Relaxed structures: I4/mcm CoSn2(101) on R-3 In6WO12(12-3-1)

3 cells of CoSn2(101) on 1 of In6WO12(12-3-1), with [010] along [1-10-1]; the film is strained by +2.3% and −0.9% in the plane and −0.6% along its normal. The learned potential PET-MAD placed the film on the substrate, for up to three pairs of terminations. DFT then relaxed up to 6 Å on each side of the interface, with the rest of the substrate held and the rest of the film rigid, and the same atoms of each slab alone.

The strained slab of I4/mcm CoSn2(101) alone (18 Co and 36 Sn atoms), relaxed in r2SCAN+rVV10:
54
Lattice="6.2417 0 0 -2.9482 12.711 0 0 0 24" pbc="T T F"
Sn 0.186 2.438 6.564
Sn 3.365 6.676 6.564
Sn 0.302 10.913 6.564
Co 1.49 0.142 7.094
Sn 3.366 1.939 7.063
Co 4.669 4.379 7.094
Sn 0.303 6.176 7.063
Co 1.606 8.616 7.094
Sn 3.482 10.413 7.063
Sn 5.557 0.24 8.504
Sn 2.494 4.478 8.504
Sn -0.569 8.714 8.504
Co 1.472 2.022 9.012
Co 4.651 6.259 9.012
Co 1.587 10.497 9.012
Sn -0.564 3.729 9.298
Sn 2.615 7.966 9.298
Sn -0.449 12.203 9.299
Sn 3.563 2.111 10.615
Sn 0.5 6.348 10.615
Sn 3.678 10.585 10.615
Co 1.499 3.829 10.972
Co -1.564 8.066 10.972
Co 1.615 12.303 10.972
Sn 0.4 1.286 11.283
Sn 3.578 5.523 11.283
Sn 0.515 9.76 11.283
Sn -0.563 3.925 12.685
Sn 2.616 8.163 12.685
Sn -0.447 12.399 12.685
Co 4.601 1.367 12.988
Co 1.538 5.604 12.988
Co -1.526 9.841 12.988
Sn 2.536 3.097 13.38
Sn -0.528 7.334 13.38
Sn 2.651 11.571 13.38
Sn 0.424 1.475 14.656
Sn 3.603 5.712 14.656
Sn 0.539 9.949 14.656
Co 4.638 3.171 14.967
Co 1.575 7.408 14.967
Co -1.489 11.645 14.967
Sn 3.627 0.704 15.442
Sn 0.564 4.941 15.442
Sn 3.742 9.178 15.442
Co 1.424 0.788 16.853
Sn 2.741 3.213 16.914
Co 4.603 5.025 16.853
Sn -0.322 7.45 16.914
Co 1.539 9.262 16.853
Sn 2.856 11.687 16.914
Sn -0.29 2.761 17.412
Sn 2.888 6.998 17.412
Sn -0.175 11.235 17.412

The interface (18 Co, 42 In, 84 O, 36 Sn and 7 W atoms), relaxed in r2SCAN+rVV10:
187
Lattice="6.2417 0 0 -2.9482 12.711 0 0 0 46.08" pbc="T T F"
O 5.313 1.562 6.953
O 2.063 0.009 7.138
O 1.967 10.761 7.257
O 2.06 3.166 7.419
O -0.971 8.736 7.546
O 1.518 7.825 7.6
In 3.368 1.566 7.801
In 3.235 12.528 7.765
In 3.173 9.209 7.938
O 0.679 5.397 7.985
O 4.441 6.34 7.98
In 0.099 3.088 8.083
W -0.092 7.149 8.136
In 0.049 11.086 8.115
In 2.897 4.907 8.189
O 4.413 3.461 8.756
O -2.019 10.922 8.803
O 4.152 0.011 9.073
O 0.568 1.261 9.289
O 0.017 7.38 9.932
O 3.108 8.692 9.979
O 2.845 5.299 10.25
O 0.187 10.427 10.309
O 2.759 2.209 10.607
O 0.373 3.503 10.55
In 4.437 3.539 10.889
In 3.959 7.041 10.929
In -1.866 10.454 10.867
W 1.108 1.594 11.03
In 1.084 12.427 11.111
In 0.981 5.431 11.194
In 1.324 9.022 11.259
O -1.287 12.551 11.335
O 5.418 1.33 11.606
O -1.075 5.567 11.705
O 2.508 10.824 11.736
O 2.037 7.22 12.028
O -1.365 8.629 12.111
O 1.348 2.013 12.896
O 4.108 3.405 12.954
O 1.089 5.033 13.305
O 0.849 12.514 13.262
O 0.811 9.428 13.447
O -1.622 10.76 13.682
In 4.968 1.659 13.765
In 2.341 10.97 13.848
In -0.943 5.086 13.862
W -0.983 8.967 13.973
In 1.925 0.137 14.083
In 1.935 6.965 14.097
In 2.257 3.564 14.18
O -0.344 7.174 14.263
O 3.465 8.506 14.499
O 6.135 0.19 14.64
O 3.428 5.421 14.683
O 3.117 1.819 14.991
O -0.365 3.21 15.049
O -0.617 9.305 15.833
O 2.143 10.696 15.891
O 1.831 7.094 16.199
O -0.876 12.325 16.242
O 1.794 4.008 16.383
O -0.639 5.34 16.619
In 3.002 8.95 16.701
In 3.324 5.55 16.785
In 3.334 12.378 16.799
W 0 3.548 16.909
In 2.918 1.545 17.034
In -0.04 7.429 17.019
In 0.291 10.856 17.117
O 0.639 1.755 17.199
O 4.448 3.087 17.435
O 4.41 0.001 17.62
O 4.17 7.481 17.576
O 1.151 9.11 17.927
O -2.331 10.501 17.986
O 0.365 3.885 18.769
O 3.125 5.277 18.827
O 2.814 1.674 19.135
O 0.107 6.905 19.178
O -0.172 11.3 19.32
In 3.985 3.531 19.638
O -2.605 12.632 19.555
In 4.307 0.131 19.721
In 4.316 6.958 19.735
W -1.965 10.839 19.846
In 0.943 2.009 19.956
In 0.952 8.836 19.97
In 1.274 5.436 20.053
O -1.326 9.046 20.136
O 2.482 10.378 20.372
O 5.152 2.062 20.513
O 2.445 7.293 20.556
O 2.134 3.691 20.864
O 4.894 5.082 20.922
O -1.564 11.189 21.71
O 1.163 12.596 21.769
O 0.823 8.969 22.058
O 1.084 1.467 22.178
O 0.826 5.873 22.221
O -1.646 7.217 22.418
In 1.928 10.777 22.524
In 5.248 1.632 22.628
In 2.353 7.399 22.628
W -0.963 5.419 22.792
In -1.049 9.307 22.857
In 2.31 0.038 23.035
In 1.927 3.428 22.957
O -0.309 3.619 23.028
O 3.491 4.917 23.32
O 3.158 9.376 23.407
O 3.442 1.841 23.662
O 2.792 12.368 23.826
O 0.207 11.05 23.903
O -0.608 5.839 24.545
O 2.147 7.138 24.653
O -0.828 8.839 24.936
O 1.911 3.617 25.082
O 1.685 0.327 25.382
In 3.143 5.484 25.513
In 3.339 8.749 25.508
W 3.186 12.547 25.564
O 5.619 1.678 25.695
In 3.4 2.141 25.821
In 0.194 7.274 25.857
In -0.082 10.669 25.979
O -2.383 10.829 25.985
In 0.334 3.567 26.449
O 1.424 9.039 26.5
O 4.372 4.109 26.551
O 1.688 12.105 26.623
O 4.227 7.126 26.67
O 1.289 5.738 26.79
Sn 2.225 1.172 28.305
Sn 2.182 9.342 28.46
Co 1.132 11.794 28.538
Sn 4.918 4.89 28.561
Co 3.941 7.281 28.625
Sn -0.985 10.047 28.815
Sn 1.817 5.741 28.851
Co 0.695 3.29 28.953
Sn 5.173 1.497 29.05
Sn -0.152 7.452 30.229
Sn 3.161 11.632 30.282
Sn 2.88 3.231 30.404
Co 0.946 9.942 30.682
Co 0.894 1.398 30.791
Co 3.981 5.676 30.858
Sn -0.037 12.385 30.984
Sn 3.009 8.123 31.074
Sn -0.197 3.942 31.246
Sn 4.984 1.284 32.395
Sn -1.136 9.799 32.378
Sn 1.911 5.59 32.454
Co 0.909 8.108 32.692
Co -2.138 12.293 32.735
Co 3.948 3.812 32.765
Sn 2.005 10.62 33.045
Sn 1.883 2.098 33.109
Sn -1.165 6.412 33.087
Sn -0.207 3.739 34.467
Sn 2.971 7.976 34.467
Sn -0.092 12.213 34.467
Co 3.934 2.06 34.77
Co 0.871 6.297 34.77
Co -2.192 10.534 34.77
Sn 6 0.331 35.162
Sn 2.937 4.568 35.162
Sn -0.127 8.805 35.162
Sn 1.87 1.953 36.438
Sn -1.194 6.19 36.438
Sn 1.985 10.427 36.438
Co 3.897 0.256 36.748
Co 0.834 4.493 36.748
Co 4.013 8.73 36.748
Sn 4.909 2.723 37.224
Sn 1.845 6.96 37.224
Sn -1.218 11.197 37.224
Co 0.869 2.64 38.635
Co 4.048 6.877 38.635
Co 0.985 11.114 38.635
Sn 5.795 0.214 38.696
Sn 2.731 4.451 38.696
Sn -0.332 8.688 38.696
Sn 2.584 0.667 39.194
Sn -0.479 4.904 39.194
Sn 2.699 9.141 39.194
